Relaxed structures from a DFT study of the I2 stacking fault on (0001) in a random hcp Ru0.917Al0.083 alloy

They can include metastable forms and reference structures, such as a clean host or a free molecule. Learned potentials proposed many of the starting structures, and made any amorphous part.

The alloy (Al6Ru66), relaxed in r2SCAN:
72
Lattice="8.1053 -4.6796 0 0 9.3592 0 1.3509 0.7799 12.925" pbc="T T T"
Al 1.335 0.751 1.003
Ru 5.393 -1.57 1.088
Ru 8.12 -1.563 1.081
Ru 4.033 0.782 1.054
Ru 6.745 0.773 1.073
Ru 2.691 3.097 1.07
Ru 5.411 3.126 1.091
Ru 8.093 3.115 1.077
Ru 6.746 5.445 1.075
Ru 1.351 5.455 1.065
Ru 4.048 5.475 1.062
Ru 2.732 7.78 1.097
Ru 8.134 -3.12 3.226
Ru 4.056 -0.793 3.186
Ru 6.768 -0.78 3.164
Ru 8.108 1.549 3.168
Al 2.725 1.574 3.245
Ru 5.42 1.581 3.188
Ru 1.333 3.905 3.204
Ru 4.072 3.913 3.178
Ru 6.761 3.896 3.193
Ru 2.702 6.238 3.203
Ru 5.408 6.239 3.226
Ru 1.365 8.584 3.223
Ru 5.392 -1.567 5.325
Al 6.751 0.785 5.342
Ru 5.404 3.147 5.349
Ru 4.058 5.466 5.308
Ru 6.756 5.463 5.337
Ru 8.129 -1.567 5.355
Ru 1.356 0.779 5.393
Ru 4.04 0.764 5.38
Ru 2.715 3.129 5.41
Ru 8.102 3.134 5.356
Ru 1.361 5.447 5.35
Ru 2.713 7.8 5.372
Ru 8.11 -3.1 7.503
Ru 4.036 -0.783 7.482
Ru 6.771 -0.765 7.49
Ru 2.704 1.569 7.476
Ru 5.411 1.563 7.517
Ru 8.102 1.559 7.511
Ru 1.341 3.906 7.47
Ru 4.067 3.898 7.491
Ru 6.75 3.894 7.459
Ru 2.692 6.242 7.488
Al 5.413 6.252 7.507
Ru 1.35 8.573 7.478
Ru 5.4 -1.562 9.639
Ru 1.343 0.741 9.624
Ru 4.026 0.797 9.633
Ru 6.795 0.795 9.583
Ru 5.43 3.114 9.644
Ru 8.105 3.118 9.617
Ru 1.31 5.527 9.647
Ru 4.069 5.48 9.65
Ru 2.711 7.831 9.621
Ru 8.034 -1.566 9.651
Al 2.651 3.154 9.658
Ru 6.759 5.449 9.67
Ru 2.648 -0.042 11.797
Al 5.418 -0.03 11.793
Ru 1.303 2.337 11.826
Ru 4.083 2.359 11.783
Ru 6.787 -2.387 11.862
Ru 8.167 -0.016 11.869
Ru 6.752 2.364 11.872
Ru 2.706 4.704 11.878
Ru 5.39 4.678 11.859
Ru 8.1 4.687 11.86
Ru 1.35 7.003 11.875
Ru 4.01 6.973 11.852

The alloy (Al6Ru66), relaxed in r2SCAN:
72
Lattice="8.106 -4.68 0 0 9.3599 0 -1.351 -0.78 12.9249" pbc="T T T"
Ru 0.002 4.66 1.041
Ru 6.73 -2.364 1.127
Ru 4.086 -2.311 1.104
Ru 0.012 0.015 1.137
Ru 2.685 0.011 1.076
Ru 5.369 -0.015 1.06
Ru 1.335 2.296 1.108
Ru 4.081 2.306 1.105
Ru 6.763 2.339 1.068
Al 2.695 4.691 1.052
Ru 5.406 4.68 1.089
Ru 1.306 7.069 1.104
Ru 6.75 -3.906 3.244
Ru 2.697 -1.572 3.241
Ru 5.42 -1.537 3.226
Ru 1.35 0.782 3.246
Al 6.768 0.81 3.182
Ru -0.001 3.11 3.248
Ru 5.384 3.124 3.235
Ru 1.354 5.467 3.239
Ru 0.018 7.804 3.24
Ru 4.059 0.776 3.256
Ru 2.692 3.115 3.252
Ru 4.057 5.453 3.253
Ru 6.757 -2.357 5.349
Ru 2.693 4.674 5.319
Ru 4.039 -2.348 5.351
Ru -0.015 -0.009 5.38
Ru 2.673 -0.023 5.354
Al 5.373 -0.008 5.423
Ru 1.353 2.339 5.395
Ru 6.745 2.338 5.388
Ru 4.052 2.358 5.374
Ru -0.03 4.681 5.382
Ru 5.402 4.686 5.353
Ru 1.343 7.014 5.377
Ru 6.768 -3.89 7.522
Ru 2.691 -1.552 7.518
Ru 1.343 0.778 7.497
Ru 0.002 3.132 7.474
Ru 2.703 3.103 7.503
Ru 5.399 3.099 7.532
Ru 1.335 5.463 7.521
Al 4.051 5.455 7.516
Ru 0.003 7.802 7.528
Ru 5.421 -1.556 7.563
Ru 4.035 0.777 7.57
Ru 6.762 0.772 7.569
Ru 5.405 0.006 9.645
Ru 6.758 2.36 9.644
Ru 1.353 7.017 9.624
Ru 6.755 -2.35 9.655
Ru 4.056 -2.34 9.677
Ru -0.016 -0.007 9.671
Ru 2.7 0.005 9.654
Al 1.35 2.338 9.669
Ru 4.061 2.354 9.67
Ru 0.018 4.683 9.658
Ru 2.706 4.699 9.678
Ru 5.406 4.68 9.665
Ru 6.774 -3.864 11.795
Ru 2.713 -1.543 11.798
Ru 5.436 -1.54 11.782
Ru 6.792 0.728 11.799
Ru 4.024 0.754 11.788
Ru -0.042 3.128 11.821
Ru 2.734 3.115 11.825
Ru 1.354 5.492 11.763
Ru 4.027 5.486 11.783
Ru 0.089 7.799 11.792
Ru 1.346 0.753 11.855
Al 5.459 3.113 11.856

The alloy (Al6Ru66), relaxed in r2SCAN:
72
Lattice="8.106 -4.68 0 0 9.3599 0 0 -1.56 12.9309" pbc="T T T"
Ru 8.101 -1.59 0.964
Ru 2.678 -1.546 0.995
Ru 5.476 -1.504 1.05
Ru 1.342 0.771 0.997
Ru 4.08 0.766 1.041
Ru 6.728 0.802 0.962
Ru 2.682 3.076 1.009
Ru 1.363 5.479 1.008
Ru 6.824 -3.852 1.077
Ru 5.386 3.064 1.062
Al 4.079 5.472 1.081
Ru 0.036 7.778 1.08
Al 8.091 0.011 3.148
Ru 8.089 -4.694 3.25
Ru 6.724 -2.397 3.191
Ru 5.334 -0.001 3.237
Ru 4.054 2.349 3.221
Ru 6.753 2.411 3.248
Ru 1.387 7.061 3.212
Ru 4.061 -2.29 3.273
Ru 2.707 -0.007 3.269
Ru 1.383 2.337 3.272
Ru 2.691 4.653 3.259
Ru 5.432 4.66 3.287
Ru 5.372 -3.131 5.381
Ru 1.335 -0.79 5.409
Ru 4.033 -0.795 5.387
Al 6.715 -0.799 5.399
Ru 0.007 1.562 5.384
Ru 2.701 1.557 5.41
Ru 5.415 1.572 5.396
Ru 8.098 1.551 5.405
Ru 1.327 3.906 5.371
Ru 4.053 3.897 5.367
Ru 6.745 3.91 5.386
Ru 2.696 6.237 5.385
Ru 4.032 -2.331 7.523
Ru 6.766 -2.334 7.549
Ru 0.015 0.016 7.511
Ru 2.702 -0.002 7.495
Ru 4.058 2.319 7.491
Ru 6.752 2.318 7.545
Ru 1.351 2.353 7.477
Ru 2.682 4.687 7.532
Al 5.401 4.675 7.546
Ru 1.354 7.015 7.509
Ru 5.388 -0.013 7.573
Ru 0.004 4.663 7.556
Ru 5.414 -3.119 9.719
Ru 8.094 -3.123 9.684
Ru 1.337 -0.788 9.673
Ru 4.058 -0.791 9.702
Ru 6.758 -0.779 9.655
Al 2.699 1.562 9.658
Ru 5.406 1.563 9.674
Ru 1.36 3.907 9.677
Ru 4.049 3.915 9.704
Ru 6.766 3.904 9.684
Ru 2.7 6.242 9.65
Ru 0.007 6.262 9.655
Ru 4.053 -2.352 11.804
Ru 6.762 -2.333 11.8
Ru 0.016 -0.004 11.811
Ru 2.707 0.002 11.823
Ru 5.404 -0.018 11.802
Ru 8.104 -0.002 11.795
Ru 1.376 2.341 11.818
Ru 4.048 2.347 11.812
Ru 2.703 4.676 11.797
Ru 5.39 4.687 11.789
Ru 1.365 7.03 11.799
Al 6.762 2.338 11.852

The alloy (Al6Ru66), relaxed in r2SCAN:
72
Lattice="8.106 -4.68 0 0 9.3599 0 1.351 -0.78 12.9302" pbc="T T T"
Ru 6.778 -3.906 1.033
Ru 2.711 -1.549 1.02
Ru 5.404 -1.545 1.036
Ru 8.105 -1.55 1.027
Ru 1.344 0.777 1.018
Ru 4.054 0.783 1.027
Ru 6.756 0.789 0.998
Ru 2.691 3.124 1.021
Ru 8.117 3.139 1.027
Ru 1.345 5.462 1.019
Ru 5.435 3.109 1.051
Al 4.062 5.452 1.066
Ru 2.701 1.564 3.142
Ru 5.435 -3.096 3.214
Ru 8.082 -3.087 3.177
Ru 1.349 -0.766 3.191
Ru 4.065 -0.77 3.155
Ru 6.725 -0.833 3.185
Ru 5.332 1.554 3.162
Al 8.066 1.592 3.181
Ru 1.382 3.872 3.157
Ru 4.052 3.856 3.239
Ru 6.728 3.954 3.152
Ru 2.662 6.249 3.2
Ru 5.374 4.656 5.35
Ru 6.747 -2.348 5.358
Ru 2.693 -0.03 5.426
Ru 5.367 -0.01 5.385
Al 8.104 -0.018 5.391
Ru 1.342 2.299 5.405
Ru 4.078 2.362 5.421
Ru 6.737 2.368 5.414
Ru 8.153 4.649 5.354
Ru 2.749 4.679 5.376
Ru 4.047 7.014 5.418
Ru 1.393 7.056 5.385
Ru 5.393 -1.556 7.546
Ru 1.357 0.789 7.54
Ru 4.057 0.779 7.533
Ru 2.699 3.121 7.51
Ru 5.414 3.094 7.532
Al 6.755 5.453 7.52
Ru 2.7 7.788 7.535
Ru 8.127 -1.553 7.555
Ru 6.75 0.756 7.574
Ru 8.102 3.101 7.555
Ru 1.351 5.443 7.581
Ru 4.037 5.461 7.557
Ru 1.358 7.038 9.649
Ru 8.121 -4.679 9.671
Ru 4.058 -2.338 9.662
Ru 6.766 -2.329 9.715
Ru 2.686 -0.013 9.668
Ru 5.411 -0.011 9.695
Ru 8.108 -0.007 9.672
Ru 1.329 2.327 9.694
Al 4.041 2.343 9.672
Ru 6.758 2.331 9.664
Ru 2.701 4.694 9.68
Ru 5.403 4.692 9.706
Ru 6.738 -3.883 11.788
Ru 5.402 -1.562 11.834
Ru 8.115 -1.554 11.837
Ru 2.724 -1.545 11.824
Ru 1.381 0.793 11.85
Ru 6.76 0.764 11.815
Ru 2.712 3.129 11.834
Ru 5.398 3.127 11.824
Al 8.109 3.131 11.812
Ru 1.352 5.459 11.84
Ru 4.056 5.46 11.796
Ru 4.055 0.786 11.862

The alloy (Al6Ru66), relaxed in r2SCAN:
72
Lattice="8.106 -4.68 0 0 9.3599 0 -1.351 0.78 12.9239" pbc="T T T"
Ru 2.714 -1.543 1.046
Ru 5.406 -1.544 1.05
Ru 6.76 0.784 1.023
Ru 2.694 3.114 1.039
Ru 1.364 5.455 1.024
Al 4.073 5.453 1.023
Ru 0.017 7.815 1.037
Ru 6.781 -3.911 1.088
Ru 1.35 0.775 1.069
Ru 4.064 0.778 1.062
Ru -0.006 3.121 1.059
Ru 5.429 3.104 1.084
Ru 1.37 -0.782 3.18
Ru 4.053 -0.774 3.198
Ru 6.758 -0.765 3.188
Ru 0.008 1.56 3.174
Ru 2.707 1.567 3.169
Ru 5.422 1.555 3.171
Ru 1.343 3.887 3.174
Ru 4.051 3.909 3.196
Ru 6.743 3.893 3.182
Ru 5.402 6.24 3.203
Al 0.04 6.254 3.184
Ru 2.732 6.254 3.181
Ru 6.756 -3.883 5.326
Ru 5.424 -1.557 5.327
Ru 1.34 0.78 5.326
Ru 3.996 0.758 5.341
Ru -0.006 3.094 5.312
Ru 2.727 3.134 5.314
Ru 5.363 3.146 5.33
Ru 4.039 5.421 5.282
Ru 2.654 7.819 5.294
Al 6.75 0.79 5.423
Ru 1.408 5.454 5.374
Ru 0.026 7.866 5.35
Ru 6.787 -2.324 7.537
Ru 1.344 2.303 7.52
Ru -0.01 4.681 7.541
Ru 2.673 4.651 7.509
Ru 1.262 6.995 7.531
Al 4.036 7.003 7.489
Ru -0.01 9.329 7.528
Ru 2.689 0.024 7.573
Ru 5.38 0.005 7.574
Ru 4.037 2.327 7.553
Ru 6.75 2.355 7.601
Ru 5.427 4.63 7.582
Ru 5.415 -3.122 9.68
Ru 1.349 -0.779 9.701
Ru 4.055 -0.776 9.694
Ru 6.732 -0.794 9.697
Ru -0.013 1.558 9.703
Ru 2.703 1.56 9.706
Ru 5.402 1.56 9.72
Al 1.332 3.899 9.66
Ru 4.052 3.897 9.678
Ru 6.755 3.905 9.68
Ru 0.004 6.245 9.701
Ru 2.702 6.261 9.699
Ru 4.047 -2.32 11.775
Ru 6.779 -2.331 11.835
Ru 0.02 0.017 11.811
Ru 2.705 0.001 11.848
Ru 5.41 -0.007 11.825
Ru 4.048 2.331 11.813
Ru 6.754 2.334 11.846
Ru 0.004 4.667 11.847
Ru 2.695 4.686 11.806
Al 5.401 4.691 11.827
Ru 1.358 7.017 11.789
Ru 1.355 2.34 11.861

The alloy (Al6Ru66), relaxed in r2SCAN:
72
Lattice="8.106 -4.68 0 0 9.3599 0 0 1.56 12.9265" pbc="T T T"
Ru 5.402 -1.55 1.035
Ru 1.35 0.784 1.043
Ru 4.055 0.781 1.049
Ru 6.749 0.798 1.016
Ru 2.7 3.117 1.042
Ru 1.357 5.449 1.014
Ru 0.011 3.122 1.062
Ru 5.427 3.115 1.094
Al 4.068 5.451 1.053
Ru 6.786 5.455 1.073
Ru 0.019 7.809 1.057
Ru 2.709 7.819 1.058
Ru 4.063 -0.771 3.2
Ru 6.764 -0.773 3.168
Ru 0.002 1.564 3.198
Ru 2.703 1.565 3.21
Ru 5.419 1.561 3.182
Ru 1.356 3.885 3.203
Ru 4.043 3.907 3.224
Ru 6.748 3.91 3.182
Al 0.025 6.247 3.167
Ru 2.727 6.249 3.205
Ru 5.406 6.242 3.244
Ru 1.376 8.587 3.215
Ru 5.39 -1.558 5.336
Ru 1.345 0.775 5.315
Ru 4.035 0.766 5.326
Ru 0.009 3.115 5.337
Ru 2.701 3.118 5.324
Ru 5.405 3.142 5.344
Ru 8.091 3.11 5.336
Ru 1.331 5.46 5.348
Ru 4.056 5.453 5.306
Ru 6.757 5.468 5.323
Ru 2.702 7.794 5.338
Al 6.724 0.774 5.394
Ru 4.016 -0.742 7.448
Ru 1.342 3.891 7.424
Ru 6.759 -0.826 7.536
Ru 0.033 1.569 7.478
Ru 2.711 1.583 7.476
Ru 5.36 1.566 7.535
Ru 4.052 3.838 7.475
Ru 6.758 3.861 7.454
Al 5.388 6.223 7.518
Ru 0.054 6.263 7.518
Ru 2.653 6.259 7.457
Ru 1.335 8.564 7.508
Al 2.684 4.667 9.644
Ru 6.785 -2.303 9.66
Ru 2.669 -0.005 9.723
Ru 5.433 -0.005 9.697
Ru 8.038 0.006 9.717
Ru 1.323 2.299 9.702
Ru 4.086 2.285 9.691
Ru 6.738 2.337 9.724
Ru 5.412 4.66 9.705
Ru 1.338 7.057 9.683
Ru 4.043 7.076 9.721
Ru 0.013 9.354 9.664
Ru 5.395 -1.561 11.824
Ru 1.358 0.794 11.849
Ru 6.759 0.778 11.849
Ru 0.02 3.133 11.833
Ru 5.394 3.118 11.828
Ru 4.037 5.468 11.805
Al 6.761 5.464 11.838
Ru 2.719 7.794 11.816
Ru 4.052 0.783 11.881
Ru 2.703 3.121 11.868
Ru 8.102 3.114 11.863
Ru 1.36 5.451 11.868

The alloy (Al6Ru66), relaxed in r2SCAN:
72
Lattice="8.106 -4.68 0 0 9.3599 0 1.351 0.78 12.9281" pbc="T T T"
Ru 1.348 0.788 1.049
Ru 6.756 0.804 1.03
Ru 1.366 5.444 1.045
Al 4.071 5.453 1.028
Ru 8.117 -1.556 1.089
Ru 5.401 -1.547 1.073
Ru 4.054 0.781 1.07
Ru 2.698 3.11 1.085
Ru 5.435 3.116 1.095
Ru 8.12 3.127 1.059
Ru 6.785 5.448 1.086
Ru 2.716 7.806 1.093
Ru 8.108 -3.118 3.203
Ru 4.055 -0.777 3.189
Ru 6.767 -0.769 3.162
Ru 2.701 1.562 3.205
Ru 5.417 1.563 3.203
Al 8.133 1.577 3.171
Ru 1.357 3.883 3.21
Ru 4.047 3.902 3.213
Ru 6.743 3.907 3.187
Ru 2.722 6.25 3.213
Ru 5.407 6.236 3.239
Ru 1.378 8.594 3.2
Ru 5.383 -1.565 5.335
Ru 8.116 -1.572 5.34
Ru 1.34 0.775 5.333
Ru 4.02 0.764 5.348
Ru 4.054 5.45 5.3
Ru 6.754 5.467 5.343
Al 6.717 0.769 5.378
Ru 2.704 3.117 5.376
Ru 5.401 3.146 5.359
Ru 8.099 3.113 5.361
Ru 1.33 5.459 5.369
Ru 2.694 7.798 5.379
Ru 1.354 3.905 7.444
Ru 8.121 -3.105 7.491
Ru 4.037 -0.782 7.464
Ru 6.775 -0.779 7.494
Ru 5.392 1.549 7.514
Ru 2.689 1.567 7.489
Ru 8.099 1.556 7.517
Ru 4.052 3.877 7.477
Ru 6.745 3.883 7.468
Ru 2.694 6.239 7.487
Al 5.413 6.24 7.512
Ru 1.344 8.58 7.482
Ru 1.366 0.759 9.608
Ru 4.04 0.77 9.617
Ru 6.767 0.789 9.593
Ru 8.106 3.105 9.601
Ru 1.323 5.517 9.644
Ru 6.747 5.467 9.647
Ru 2.692 7.801 9.607
Ru 8.025 -1.581 9.653
Ru 5.403 -1.548 9.679
Al 2.679 3.134 9.682
Ru 5.438 3.147 9.659
Ru 4.055 5.48 9.653
Ru 6.779 -2.288 11.81
Ru 8.122 -0.013 11.846
Ru 5.359 4.641 11.801
Al 8.09 4.67 11.792
Ru 4.033 7.017 11.804
Ru 2.738 0.016 11.861
Ru 5.414 -0.012 11.884
Ru 4.084 2.312 11.885
Ru 6.709 2.293 11.855
Ru 1.336 2.357 11.878
Ru 2.728 4.713 11.863
Ru 1.39 6.981 11.881
